Relaxed point defects in In7AlAs8 (F-43m)

Each is one defect in a periodic cell, named by the atoms that it adds and removes. Nearby atoms may have rearranged, and its site needn't be the most stable one. Unless it was free, the lattice is the bulk crystal's, which may come from another functional.

One interstitial B atom (Al4As32BIn28, charge +3), relaxed in r2SCAN+rVV10:
65
Lattice="0 12.0546 0 -12.0546 0 0 0 0 12.0546" pbc="T T T"
In -9.083 3.014 0.001
Al -12.046 6.031 0.017
In -3.011 8.996 -0.001
Al -6.039 12.038 0.017
As -7.551 1.399 1.408
As -10.631 4.571 1.44
As -1.452 7.448 1.437
As -4.627 10.525 1.408
As -7.539 7.483 1.511
As -10.596 10.539 1.51
As -1.795 1.644 1.686
As -4.379 4.228 1.684
B -3.451 2.573 2.49
In -6.366 3.032 3.036
In -9.085 6.015 3.016
In -6.027 8.977 3.012
In -0.008 8.991 3.017
In -2.992 11.709 3.034
In -9.1 12.052 3.008
In -12.044 3.098 3.091
In -2.928 6.036 3.085
As -4.334 1.689 4.193
As -10.496 7.581 4.533
As -7.527 10.552 4.451
As -10.668 1.416 4.572
As -1.385 4.643 4.635
As -4.606 7.41 4.573
As -7.563 4.632 4.66
As -1.393 10.513 4.66
In -9.121 2.996 6.006
In -2.939 3.088 6.005
In -3.024 8.951 6.009
In -6.061 12.015 5.994
Al -6.033 6.024 6.059
In -11.935 6.141 6.145
In -8.999 9.081 6.058
Al -0.001 12.046 6.058
As -1.466 1.448 7.438
As -4.578 4.559 7.44
As -7.537 1.523 7.468
As -7.455 7.488 7.486
As -4.497 10.54 7.465
As -10.593 10.625 7.486
As -10.488 4.535 7.589
As -1.482 7.587 7.593
In -3.022 0.006 8.978
In -6.018 3 8.979
In -0.019 3.024 8.977
In -3 6.005 8.978
In -6.033 9.064 9.035
In -9.016 12.045 9.037
In -8.987 6.065 9.089
In -12.012 9.092 9.094
As -4.651 1.37 10.536
As -10.575 1.538 10.517
As -4.486 7.503 10.516
As -7.508 4.453 10.555
As -1.393 4.631 10.55
As -10.611 7.463 10.631
As -7.464 10.614 10.619
As -1.572 10.573 10.557
In -3.022 3.001 11.723
In -6.069 6.057 11.968
In -9.038 9.04 12.032
In -12.024 12.014 11.972

One interstitial B atom (Al4As32BIn28, charge -1), loosely relaxed in r2SCAN+rVV10:
65
Lattice="0 12.0546 0 -12.0546 0 0 0 0 12.0546" pbc="T T T"
In -0.02 12.05 0.02
Al -0.072 6.08 0.073
In -2.914 8.912 0.108
As -7.606 1.288 1.29
As -10.533 4.639 1.394
As -4.502 4.573 1.36
As -4.489 10.675 1.395
As -1.515 1.532 1.515
As -7.499 7.555 1.492
As -10.594 10.497 1.507
As -1.653 7.193 1.654
In -6.096 2.929 2.586
In -11.979 3.052 2.919
In -0.107 8.912 2.913
In -5.983 9.137 2.917
In -9.116 12.025 3.032
In -3.12 0.159 3.12
In -8.905 5.953 3.051
In -3.754 5.357 3.756
As -10.441 7.59 4.432
As -1.361 4.568 4.503
As -7.468 10.632 4.484
As -1.392 10.678 4.489
As -10.604 1.49 4.578
As -4.645 1.918 4.644
As -7.194 4.457 4.641
As -4.642 7.665 4.647
B -5.151 3.931 5.152
In -6.007 0.131 6.007
In -8.971 3.025 5.996
In -11.954 6.151 5.984
In -8.979 9.108 5.988
In -2.912 9.141 5.985
Al -11.983 12.014 6
In -2.586 2.923 6.098
Al -6.06 6.242 6.061
As -4.639 4.456 7.194
As -10.5 4.561 7.475
As -7.533 7.541 7.533
As -1.492 7.554 7.501
As -10.577 10.586 7.457
As -4.484 10.632 7.469
As -1.289 1.284 7.609
As -7.576 1.492 7.577
In -3.051 5.952 8.905
In -5.995 3.026 8.972
In -11.971 3.053 9.024
In -12.041 9.042 9.038
In -5.986 9.106 8.98
In -9.078 6.052 9.076
In -9.065 12.026 9.067
In -3.033 12.025 9.119
As -4.432 7.589 10.443
As -7.476 4.561 10.498
As -1.393 4.64 10.532
As -10.56 1.502 10.562
As -4.577 1.49 10.608
As -1.507 10.497 10.594
As -7.455 10.584 10.578
As -10.651 7.475 10.651
In -9.024 3.054 11.971
In -2.918 3.054 11.98
In -5.986 6.151 11.953
In -9.037 9.043 12.041
Al -6 12.013 11.985

One interstitial B atom (Al4As32BIn28, atomic moments summing to 0.5 μB), loosely relaxed in r2SCAN+rVV10:
65
Lattice="0 12.0546 0 -12.0546 0 0 0 0 12.0546" pbc="T T T"
In -0.014 12.036 0.014
Al -0.077 6.079 0.079
In -2.915 8.907 0.112
As -7.615 1.277 1.318
As -10.525 4.632 1.402
As -4.503 4.573 1.363
As -4.499 10.674 1.411
As -1.485 1.571 1.485
As -7.472 7.575 1.477
As -10.6 10.492 1.518
As -1.662 7.186 1.664
In -6.091 2.923 2.573
In -11.958 3.052 2.942
In -0.111 8.906 2.917
In -5.991 9.149 2.946
In -3.043 0.154 3.045
In -8.907 6.008 3.008
In -9.133 12.014 3.051
In -3.719 5.405 3.717
As -1.362 4.575 4.5
As -10.444 7.581 4.452
As -7.48 10.633 4.504
As -1.409 10.675 4.501
As -10.607 1.485 4.598
As -4.594 1.89 4.597
As -7.2 4.484 4.613
As -4.662 7.652 4.661
B -5.097 3.958 5.098
In -5.995 0.14 5.997
In -8.96 3.032 5.993
In -11.943 6.123 6
In -8.98 9.098 6.005
In -2.946 9.148 5.989
Al -11.997 12.017 6.013
In -2.569 2.926 6.092
Al -6.077 6.236 6.079
As -4.61 4.485 7.201
As -10.497 4.54 7.489
As -1.476 7.575 7.472
As -10.583 10.586 7.461
As -4.504 10.63 7.48
As -1.316 1.279 7.617
As -7.563 1.496 7.563
As -7.548 7.52 7.55
In -3.007 6.009 8.908
In -11.979 3.034 9.027
In -5.991 3.031 8.96
In -12.042 9.048 9.048
In -6.003 9.097 8.984
In -9.096 6.043 9.095
In -9.055 12.029 9.057
In -3.051 12.015 9.13
As -4.45 7.579 10.448
As -7.489 4.539 10.495
As -1.403 4.632 10.528
As -10.558 1.489 10.56
As -4.597 1.484 10.608
As -1.518 10.494 10.599
As -7.46 10.584 10.586
As -10.661 7.472 10.66
In -6.002 6.121 11.943
In -9.024 3.033 11.981
In -2.944 3.052 11.96
In -9.049 9.046 12.042
Al -6.011 12.015 11.998

One interstitial B atom (Al4As32BIn28, charge +2, atomic moments summing to 0.5 μB), loosely relaxed in r2SCAN+rVV10:
65
Lattice="0 12.0546 0 -12.0546 0 0 0 0 12.0546" pbc="T T T"
In -6.026 5.922 0.006
Al -12.046 6.033 0.016
Al -6.027 12.052 0.017
In -0.099 12.051 0.005
As -7.535 1.419 1.408
As -10.614 4.575 1.43
As -1.449 7.464 1.431
As -4.607 10.543 1.408
As -7.525 7.477 1.481
As -10.598 10.554 1.483
As -1.761 1.652 1.693
As -4.369 4.263 1.695
B -3.407 2.615 2.571
In -6.332 3.047 3.038
In -9.075 6.036 3.006
In -12.042 9.004 3.005
In -6.033 8.985 2.991
In -2.978 11.745 3.037
In -9.092 12.048 2.991
In -12.021 3.084 3.073
In -2.939 6.059 3.076
As -4.362 1.661 4.255
As -7.532 10.547 4.443
As -10.516 7.563 4.536
As -10.646 1.416 4.574
As -1.413 4.61 4.592
As -4.608 7.434 4.576
As -7.563 4.636 4.654
As -1.388 10.516 4.653
In -6.009 0.009 5.902
In -9.101 2.989 6.023
In -2.949 3.075 6.015
In -3.033 8.978 6.023
In -9.003 9.076 6.04
Al -6.03 6.026 6.054
In -11.978 6.1 6.114
Al -12.051 12.048 6.052
As -1.456 1.447 7.446
As -4.577 4.567 7.45
As -7.52 1.494 7.46
As -7.456 7.491 7.478
As -10.587 10.623 7.479
As -4.525 10.557 7.465
As -10.504 4.533 7.577
As -1.489 7.576 7.577
In -12.051 3.005 8.999
In -6.032 2.997 8.976
In -3.017 6.028 9
In -6.029 9.058 9.042
In -9.02 12.05 9.041
In -3.024 12.05 8.978
In -8.998 6.062 9.073
In -12.015 9.081 9.075
As -4.633 1.391 10.543
As -10.608 1.481 10.549
As -7.529 4.457 10.535
As -1.388 4.634 10.546
As -4.543 7.47 10.549
As -1.567 10.55 10.537
As -10.611 7.465 10.625
As -7.459 10.62 10.623
In -3.006 3.017 11.759
In -9.092 2.997 12.024
In -9.038 9.039 12.034
In -3.029 8.986 12.024

One interstitial B atom (Al8As64BIn56, charge +1), loosely relaxed in r2SCAN+rVV10:
129
Lattice="-12.0546 0 12.0546 0 12.0546 12.0546 -12.0546 12.0546 0" pbc="T T T"
In -0.007 0.005 0.006
In -6.024 6.022 0.009
As -1.513 1.501 1.515
As -4.525 4.512 1.511
As -7.539 7.525 1.511
As -10.562 10.544 1.508
In -9.029 6.01 3.026
In -3.015 6.021 3.018
In -12.064 9.049 3.031
In -6.036 9.019 3.029
In -9.064 12.038 3.032
In -12.049 15.063 3.015
As -4.518 1.498 4.521
As -1.508 4.512 4.524
As -10.549 7.526 4.519
As -7.52 10.559 4.532
As -7.466 4.575 4.597
As -4.585 7.459 4.587
As -13.504 10.61 4.598
As -10.622 13.491 4.59
In -6.029 0.002 6.027
In -9.03 3.009 6.038
Al -6.033 6.032 6.031
In -0.01 6.022 6.028
In -9.043 9.045 6.046
In -3.03 9.019 6.041
In -15.071 9.051 6.041
Al -12.068 12.061 6.033
In -15.073 15.062 6.035
In -9.066 15.053 6.042
As -7.542 1.489 7.546
As -10.562 4.513 7.529
As -4.596 4.577 7.463
As -13.572 7.522 7.539
As -7.476 7.469 7.477
As -1.511 7.525 7.543
As -16.599 10.539 7.541
As -10.624 10.614 7.467
As -4.535 10.563 7.519
As -13.513 13.492 7.479
As -7.528 13.552 7.529
As -10.561 16.575 7.539
In -6.028 3.008 9.031
In -9.044 6.031 9.044
In -3.026 6.008 9.031
In -12.044 9.039 9.043
In -6.044 9.044 9.043
In -15.074 12.038 9.034
In -9.042 12.027 9.042
In -12.062 15.053 9.036
In -12.058 3.019 9.064
In -15.067 6.013 9.062
In -3.032 12.038 9.064
In -6.038 15.054 9.066
In -9.053 18.075 9.055
In -12.057 21.087 9.052
As -10.549 1.496 10.55
As -16.585 7.527 10.549
As -7.529 4.508 10.557
As -13.499 4.581 10.63
As -10.611 7.47 10.614
As -4.517 7.526 10.55
As -13.564 10.549 10.561
As -1.509 10.542 10.56
As -19.532 10.606 10.63
As -7.469 10.612 10.623
As -16.655 13.474 10.592
As -4.59 13.492 10.622
As -10.554 13.552 10.556
As -13.483 16.649 10.597
As -7.537 16.574 10.561
As -10.617 19.519 10.62
In -15.082 15.073 11.952
In -9.063 3.02 12.058
Al -12.059 6.038 12.057
In -15.069 9.022 12.057
In -9.044 9.041 12.05
In -3.031 9.05 12.066
Al -18.096 12.062 12.057
In -12.083 12.079 12.077
Al -6.037 12.063 12.066
In -9.034 15.055 12.064
In -3.017 15.061 12.055
In -18.071 18.071 12.073
Al -12.065 18.091 12.063
In -9.05 21.088 12.061
As -10.628 4.585 13.496
As -13.506 7.464 13.506
As -16.675 10.575 13.475
As -4.6 10.613 13.502
As -19.571 13.475 13.492
As -7.479 13.493 13.516
As -10.595 16.653 13.481
As -13.497 19.547 13.497
As -7.538 7.524 13.574
As -10.568 10.555 13.563
As -16.523 16.512 13.635
As -13.659 13.645 13.66
In -9.062 6.016 15.068
In -12.058 9.023 15.07
In -6.033 9.048 15.075
In -15.069 11.897 15.069
In -9.036 12.038 15.076
B -15.082 14.989 15.092
In -18.229 15.086 15.064
In -11.944 15.071 15.082
In -6.034 15.062 15.077
In -15.082 18.18 15.079
In -15.07 24.088 15.071
As -16.469 13.681 16.462
As -13.638 16.506 16.515
As -10.552 7.528 16.587
As -7.541 10.537 16.596
As -13.478 10.574 16.677
As -10.589 13.475 16.663
As -19.565 16.656 16.678
As -16.659 19.549 16.667
In -18.052 12.102 18.047
Al -12.06 12.062 18.096
Al -18.098 18.098 18.095
In -12.076 18.072 18.067
In -21.109 21.091 18.106
In -15.068 15.083 18.226
As -10.631 10.607 19.532
As -19.544 19.519 19.543
As -13.494 13.477 19.57
As -16.679 16.658 19.561
In -18.106 21.089 21.109
In -21.103 24.081 21.103

One interstitial Fe atom (Al4As32FeIn28, charge +2, atomic moments summing to 3.6 μB), loosely relaxed in r2SCAN+rVV10:
65
Lattice="0 12.0546 0 -12.0546 0 0 0 0 12.0546" pbc="T T T"
In -9.043 2.994 0.007
Al -0.001 6.015 0.004
In -12.048 12.049 0.001
Al -6.023 12.04 0.004
As -7.493 1.405 1.429
As -10.633 4.547 1.428
As -1.421 7.491 1.426
As -4.546 10.62 1.424
As -1.504 1.516 1.51
As -10.527 10.54 1.512
As -4.553 4.524 1.557
As -7.52 7.492 1.558
In -9.049 0.004 3.032
In -3.001 0.004 3.011
In -6.032 2.874 3.013
In -12.039 2.994 3.029
In -9.165 6.006 3.015
Fe -5.959 6.081 2.952
In -2.9 6.053 3.022
In -12.036 9.038 3.01
In -5.99 9.147 3.02
As -1.5 4.491 4.542
As -7.437 4.602 4.529
As -7.551 10.543 4.543
As -1.41 10.63 4.55
As -10.612 1.433 4.598
As -4.511 1.466 4.557
As -4.611 7.434 4.619
As -10.573 7.53 4.557
In -9.047 2.998 6.038
In -3.016 2.999 6.048
In -9.04 9.023 6.049
In -2.938 9.106 6.034
Al -12.047 12.047 6.048
Al -6.038 6.003 6.103
In -0.009 6.005 6.05
In -6.039 12.034 6.052
As -1.439 1.441 7.472
As -7.527 1.503 7.543
As -10.541 4.517 7.543
As -4.58 4.559 7.484
As -7.482 7.458 7.486
As -1.502 7.532 7.536
As -4.511 10.542 7.537
As -10.599 10.601 7.472
In -3 0.018 9.046
In -12.05 2.994 9.038
In -6.011 2.997 9.048
In -3.015 6.018 9.023
In -12.026 9.042 9.045
In -6.021 9.025 9.022
In -9.044 12.042 9.041
In -9.047 6.029 9.051
As -7.548 4.492 10.542
As -4.492 7.549 10.54
As -1.49 10.553 10.538
As -4.59 1.439 10.63
As -10.546 1.493 10.554
As -1.431 4.603 10.588
As -10.605 7.452 10.631
As -7.435 10.608 10.589
In -6.019 6.026 11.948
In -2.961 3.003 11.993
In -9.041 9.082 11.995
In -2.985 9.053 12.046

One interstitial Fe atom (Al4As32FeIn28, charge +4, atomic moments summing to 3.7 μB), relaxed in r2SCAN+rVV10:
65
Lattice="0 12.0546 0 -12.0546 0 0 0 0 12.0546" pbc="T T T"
In -9.07 2.976 0
As -7.516 1.396 1.416
As -10.651 4.531 1.416
As -1.434 7.482 1.406
As -4.565 10.614 1.407
As -1.53 1.492 1.502
As -10.554 10.516 1.502
As -4.586 4.546 1.566
As -7.5 7.46 1.565
In -6.048 2.843 3.01
In 0 2.984 3.012
In -9.203 5.999 3.009
Fe -6.048 5.998 3.004
In -2.873 6.038 3.015
In -0.007 9.028 3.003
In -6.01 9.177 3.015
In -9.063 12.048 3.012
In -3.019 12.039 3.004
As -1.52 4.458 4.537
As -7.456 4.591 4.537
As -4.64 7.408 4.548
As -10.597 7.523 4.55
As -7.589 10.529 4.538
As -1.44 10.607 4.543
As -10.648 1.399 4.566
As -4.524 1.449 4.55
In -0.023 5.992 6.033
In -6.057 12.026 6.035
Al -0.02 12.027 6.043
In -9.113 2.935 6.054
In -3.035 2.984 6.053
Al -6.047 6 6.112
In -9.063 9.012 6.054
In -2.947 9.101 6.054
As -1.462 1.423 7.464
As -7.545 1.483 7.531
As -10.566 4.503 7.531
As -4.596 4.548 7.477
As -7.499 7.452 7.477
As -1.526 7.499 7.527
As -4.549 10.523 7.528
As -10.624 10.585 7.464
In -3.016 0.008 9.036
In -6.03 2.995 9.034
In -0.024 2.981 9.035
In -9.054 6.019 9.033
In -3.031 6.001 9.027
In -12.04 9.031 9.035
In -6.047 9.018 9.027
In -9.067 12.025 9.036
As -10.573 1.475 10.539
As -7.585 4.464 10.526
As -4.513 7.535 10.526
As -1.522 10.525 10.524
As -4.624 1.421 10.609
As -1.458 4.585 10.59
As -10.627 7.424 10.609
As -7.464 10.591 10.59
In -6.042 6.003 11.908
In -2.984 2.972 11.979
Al -0.018 6.001 12.049
In -3.009 9.038 12.044
In -9.073 9.062 11.98
Al -6.045 12.029 12.049
In -0.014 12.032 12.036

One interstitial Fe atom (Al4As32FeIn28, atomic moments summing to 2.1 μB), loosely relaxed in r2SCAN+rVV10:
65
Lattice="0 12.0546 0 -12.0546 0 0 0 0 12.0546" pbc="T T T"
In -3.017 9.031 0.001
In -0.01 12.038 0
As -7.498 1.385 1.387
As -10.661 4.549 1.386
As -1.418 7.492 1.429
As -4.556 10.628 1.429
As -1.529 1.507 1.487
As -10.541 10.521 1.487
As -4.465 4.554 1.552
As -7.495 7.582 1.55
Fe -6.531 5.518 2.6
In -3.009 0.006 3.016
In -6.08 2.922 2.953
In -0.011 3.001 2.99
In -9.127 5.969 2.952
In -2.95 6.079 3.036
In -12.042 9.041 3.016
In -5.968 9.094 3.036
In -9.044 12.034 2.993
As -10.621 1.425 4.548
As -4.539 1.507 4.513
As -1.483 4.521 4.522
As -10.543 7.509 4.512
As -7.525 10.561 4.524
As -4.558 7.488 4.606
As -1.426 10.623 4.572
As -7.415 4.633 4.663
In -9.054 2.995 5.976
In -3.019 3.026 6.009
In -12.052 6.027 6.042
In -9.022 9.026 6.01
In -2.982 9.066 6.031
In -6.019 12.05 6.042
Al -12.049 12.05 6.022
Al -5.986 6.06 6.077
As -1.444 1.45 7.445
As -10.595 10.603 7.448
As -7.545 1.505 7.512
As -10.543 4.503 7.514
As -4.55 4.596 7.478
As -7.451 7.497 7.479
As -1.497 7.54 7.548
As -4.507 10.551 7.548
In -2.998 0.023 9.038
In -6.01 3.004 8.992
In -0.007 3.009 9.028
In -9.041 6.034 8.995
In -12.022 9.046 9.038
In -9.041 12.046 9.03
In -3.009 6.035 9.057
In -6.016 9.041 9.057
As -10.566 1.485 10.536
As -7.562 4.482 10.481
As -1.509 10.535 10.537
As -4.621 1.424 10.599
As -1.458 4.571 10.598
As -10.622 7.424 10.599
As -4.542 7.507 10.579
As -7.479 10.591 10.599
In -9.043 3.003 12.035
In -3.046 2.997 12.009
In -6.089 5.958 12.003
Al -0.036 6.008 12.038
In -9.052 9.002 12.009
Al -6.039 12.011 12.038

One interstitial Fe atom (Al4As32FeIn28, charge +1, atomic moments summing to 2.9 μB), loosely relaxed in r2SCAN+rVV10:
65
Lattice="0 12.0546 0 -12.0546 0 0 0 0 12.0546" pbc="T T T"
In -9.042 2.999 0.012
In -6.012 6.027 0.05
Al -0.007 6.016 0.003
In -3.006 9.036 0.003
In -12.046 12.046 0.03
Al -6.023 12.035 0.001
As -7.477 1.411 1.434
As -10.631 4.561 1.435
As -1.424 7.479 1.437
As -4.562 10.619 1.438
As -1.516 1.531 1.491
As -10.509 10.526 1.496
As -4.439 4.452 1.575
As -7.589 7.599 1.573
Fe -6.01 6.032 2.822
In -2.997 0.009 3.002
In -5.994 2.881 3.013
In -0.001 3.003 3.023
In -9.159 6.044 3.014
In -2.897 6.013 3.037
In -12.032 9.041 3.003
In -6.034 9.148 3.033
In -9.038 12.049 3.025
As -7.432 4.608 4.488
As -1.413 10.626 4.545
As -10.616 1.429 4.578
As -4.503 1.455 4.574
As -1.467 4.501 4.582
As -4.633 7.413 4.567
As -10.583 7.537 4.576
As -7.54 10.58 4.582
In -9.033 3.007 5.991
In -2.987 9.053 5.953
Al -12.048 12.047 6.038
In -3.012 3.004 6.054
In -12.044 6.014 6.102
Al -6.039 6.003 6.063
In -9.036 9.033 6.052
In -6.02 12.048 6.102
As -1.432 1.438 7.475
As -7.531 1.539 7.549
As -4.586 4.571 7.48
As -7.472 7.457 7.481
As -1.533 7.549 7.528
As -4.488 10.505 7.531
As -10.603 10.609 7.475
As -10.498 4.508 7.551
In -9.04 0.007 9.033
In -12.034 2.998 9.034
In -3.027 6.032 9.034
In -6.01 9.013 9.035
In -0.001 9.05 9.033
In -2.991 12.044 9.035
In -6.021 3.03 9.069
In -9.013 6.026 9.071
As -4.6 1.411 10.594
As -10.548 1.491 10.566
As -7.516 4.527 10.607
As -1.424 4.601 10.571
As -10.634 7.444 10.597
As -4.526 7.515 10.582
As -1.494 10.547 10.565
As -7.44 10.616 10.572
In -2.985 2.995 11.942
In -9.048 9.059 11.944

One interstitial Fe atom (Al4As32FeIn28, charge +3, atomic moments summing to 4.3 μB), relaxed in r2SCAN+rVV10:
65
Lattice="0 12.0546 0 -12.0546 0 0 0 0 12.0546" pbc="T T T"
In -9.046 2.994 0.006
Al -6.023 12.043 -0.001
As -7.492 1.411 1.424
As -10.627 4.55 1.424
As -1.41 7.496 1.415
As -4.543 10.63 1.415
As -1.501 1.513 1.515
As -10.529 10.541 1.515
As -4.56 4.564 1.569
As -7.477 7.482 1.567
In -9.042 0.005 3.023
In -3.002 0.003 3.009
In -6.023 2.858 3.014
In -12.035 3 3.021
In -9.18 6.018 3.015
Fe -6.026 6.016 3.015
In -2.857 6.046 3.021
In -12.038 9.038 3.007
In -5.994 9.184 3.019
As -1.491 4.482 4.549
As -7.435 4.604 4.547
As -7.559 10.548 4.548
As -1.419 10.622 4.548
As -10.623 1.419 4.579
As -4.501 1.469 4.563
As -4.614 7.428 4.564
As -10.571 7.541 4.561
In -0.006 6.009 6.043
In -6.038 12.038 6.043
Al 0 12.042 6.046
In -9.1 2.948 6.068
In -3.01 2.999 6.057
Al -6.027 6.013 6.118
In -9.042 9.031 6.057
In -2.931 9.115 6.06
As -1.435 1.44 7.472
As -7.519 1.503 7.541
As -10.542 4.528 7.543
As -4.57 4.566 7.484
As -7.475 7.47 7.484
As -1.499 7.524 7.539
As -4.521 10.547 7.54
As -10.601 10.606 7.472
In -2.992 0.019 9.045
In -12.051 2.992 9.041
In -6.009 3.007 9.039
In -9.033 6.033 9.043
In -3.01 6.02 9.032
In -12.023 9.049 9.043
In -6.02 9.029 9.03
In -9.046 12.043 9.042
As -7.555 4.485 10.535
As -4.487 7.554 10.538
As -1.493 10.547 10.538
As -4.598 1.439 10.619
As -10.545 1.494 10.554
As -1.434 4.599 10.595
As -10.602 7.445 10.62
As -7.439 10.606 10.595
In -6.021 6.019 11.915
In -2.961 2.982 11.989
In -9.059 9.083 11.989
In -2.986 9.053 12.049
In -12.049 12.047 12.047
Al -12.051 6.016 12.053

One interstitial Ni atom (Al4As32In28Ni, charge +2, atomic moments summing to 1.6 μB), loosely relaxed in r2SCAN+rVV10:
65
Lattice="0 12.0546 0 -12.0546 0 0 0 0 12.0546" pbc="T T T"
Al -6.014 0.005 0.003
In -9.048 3.007 0.015
In -6.031 6.019 0.007
Al -0.011 6.016 0.01
In -3.021 9.036 0.011
In -0.011 12.053 0.002
In -9.026 9.055 0.086
As -7.474 1.436 1.435
As -10.606 4.585 1.438
As -1.442 7.479 1.436
As -4.588 10.603 1.439
As -1.508 1.508 1.505
As -4.518 4.518 1.505
As -7.525 7.515 1.529
As -10.57 10.559 1.525
In -9.041 0.021 3.009
In -3.011 0.006 3.008
In -12.05 3.015 3.009
In -6.023 3.017 3.007
In -9.048 6.01 3.015
In -3.009 6.034 3.007
In -6.008 9.041 3.013
In -0.022 9.039 3.014
As -4.524 1.504 4.519
As -1.507 4.519 4.516
As -10.572 7.513 4.509
As -7.519 10.563 4.502
As -10.616 1.434 4.589
As -7.475 4.59 4.586
As -4.588 7.468 4.587
As -1.441 10.607 4.587
In -9.05 9.047 5.938
In -6.027 0.007 6.019
Al -0.001 0.002 6.021
In -9.041 3.014 6.002
In -3.01 3.016 6.017
Al -6.012 6.022 6.015
In -0.011 6.023 6.027
In -3.015 9.044 6.005
As -1.44 1.437 7.471
As -7.52 1.525 7.516
As -10.572 4.497 7.518
As -4.588 4.586 7.474
As -7.525 7.512 7.509
As -1.532 7.516 7.522
As -10.567 10.557 7.524
As -4.511 10.564 7.516
In -3.015 0.021 9.036
In -9.047 0.087 9.034
In -6.007 3.013 9.038
In -0.023 3.011 9.041
In -9.026 5.932 9.023
In -3.021 6.012 9.042
In -5.951 9.047 9.041
In -0.086 9.053 9.025
Ni -9.004 8.93 9.096
As -4.59 1.436 10.612
As -10.573 1.515 10.565
As -7.523 4.495 10.567
As -1.443 4.59 10.602
As -10.569 7.512 10.564
As -4.522 7.514 10.564
As -7.53 10.571 10.566
As -1.531 10.557 10.562
In -3.01 3.017 12.046

One interstitial Ni atom (Al4As32In28Ni, charge +1, atomic moments summing to 0.8 μB), loosely relaxed in r2SCAN+rVV10:
65
Lattice="0 12.0546 0 -12.0546 0 0 0 0 12.0546" pbc="T T T"
In -2.979 3.025 0.009
As -7.524 1.433 1.398
As -10.634 4.596 1.419
As -1.452 7.511 1.401
As -4.592 10.633 1.424
As -1.507 1.513 1.528
As -4.58 4.555 1.536
As -7.574 7.58 1.472
As -10.561 10.567 1.472
In -9.067 0.01 3
In -6.031 2.872 2.982
In -12.024 3.019 3.008
In -9.089 6.068 2.959
In -2.901 6.062 3.025
In -6.059 9.087 2.968
In 0.001 9.057 2.983
In -3.02 12.04 3.006
Ni -5.488 5.47 3.621
As -4.516 1.47 4.543
As -1.482 4.51 4.533
As -7.499 4.611 4.515
As -10.572 7.545 4.512
As -7.554 10.566 4.506
As -10.613 1.444 4.584
As -4.641 7.507 4.567
As -1.429 10.62 4.556
Al -0.006 0.004 6.028
In -9.022 2.973 6.038
In -3.028 3.028 6.023
In -12.022 6.014 6.034
In -9.049 9.049 6.009
In -2.934 9.036 6.02
In -6.024 12.015 6.034
Al -5.993 6.01 6.063
As -7.483 7.468 7.436
As -7.497 1.497 7.541
As -1.452 1.458 7.45
As -10.518 4.514 7.531
As -4.576 4.577 7.491
As -1.493 7.501 7.54
As -4.498 10.521 7.519
As -10.612 10.617 7.456
In -9.054 0.01 9.022
In -3.014 0.033 9.029
In -0.013 3.019 9.021
In -9.04 6.059 9.032
In -6.041 9.034 9.009
In -12.049 9.057 9.023
In -6.013 3.019 9.059
In -3.028 6.031 9.054
As -10.564 1.513 10.535
As -7.542 4.534 10.534
As -4.543 7.542 10.543
As -1.518 10.56 10.525
As -4.586 1.461 10.636
As -1.449 4.596 10.602
As -10.633 7.477 10.592
As -7.468 10.627 10.567
Al -6.038 0.001 12.035
In -0.022 0.017 12.035
In -9.067 3.043 12.029
Al -0.014 6.04 12.036
In -6.07 6.062 12.041
In -9.063 9.078 11.988
In -3.041 9.072 12.029

One interstitial Ni atom (Al4As32In28Ni, charge +3, atomic moments summing to 0.8 μB), relaxed in r2SCAN+rVV10:
65
Lattice="0 12.0546 0 -12.0546 0 0 0 0 12.0546" pbc="T T T"
Al -6.028 0.012 0.007
In -9.059 2.99 0.04
Al -12.036 6.02 0.007
In 0.001 12.048 0.002
As -7.487 1.421 1.45
As -10.627 4.562 1.449
As -1.399 7.511 1.407
As -4.537 10.65 1.407
As -1.515 1.526 1.505
As -10.521 10.532 1.505
As -4.604 4.527 1.595
As -7.519 7.443 1.595
Ni -5.513 6.534 2.517
In -9.05 0.013 3.028
In -3.003 0.022 3.017
In -12.036 2.998 3.027
In -2.861 6.076 2.991
In -12.028 9.046 3.016
In -5.973 9.188 2.989
In -6.099 2.95 3.076
In -9.098 5.95 3.075
As -4.541 1.472 4.537
As -1.529 4.48 4.537
As -10.576 7.508 4.536
As -7.567 10.521 4.537
As -1.43 10.619 4.545
As -10.638 1.411 4.602
As -7.517 4.531 4.623
As -4.671 7.378 4.575
In -0.008 6.007 6.046
In -9.058 8.998 6.049
In -2.978 9.073 5.979
In -6.042 12.041 6.048
Al -0.015 12.035 6.049
In -9.08 2.969 6.061
In -3.052 2.992 6.05
Al -6.095 5.954 6.081
As -1.456 1.443 7.468
As -4.598 4.561 7.486
As -7.488 7.453 7.485
As -1.522 7.528 7.515
As -4.52 10.527 7.517
As -10.606 10.593 7.468
As -7.554 1.476 7.56
As -10.573 4.496 7.56
In -3.003 0.018 9.042
In -6.017 2.996 9.045
In -9.051 6.033 9.044
In -3.015 6.012 9.012
In -12.031 9.045 9.04
In -6.038 9.035 9.012
In -0.028 2.996 9.062
In -9.055 12.021 9.062
As -4.493 7.556 10.507
As -1.503 10.543 10.534
As -10.557 1.492 10.556
As -4.592 1.452 10.627
As -7.57 4.478 10.552
As -1.441 4.617 10.602
As -10.596 7.456 10.628
As -7.432 10.608 10.602
In -6.006 6.043 11.917
In -2.987 3.055 12.022
In -3.003 9.045 12.048
In -8.994 9.062 12.022
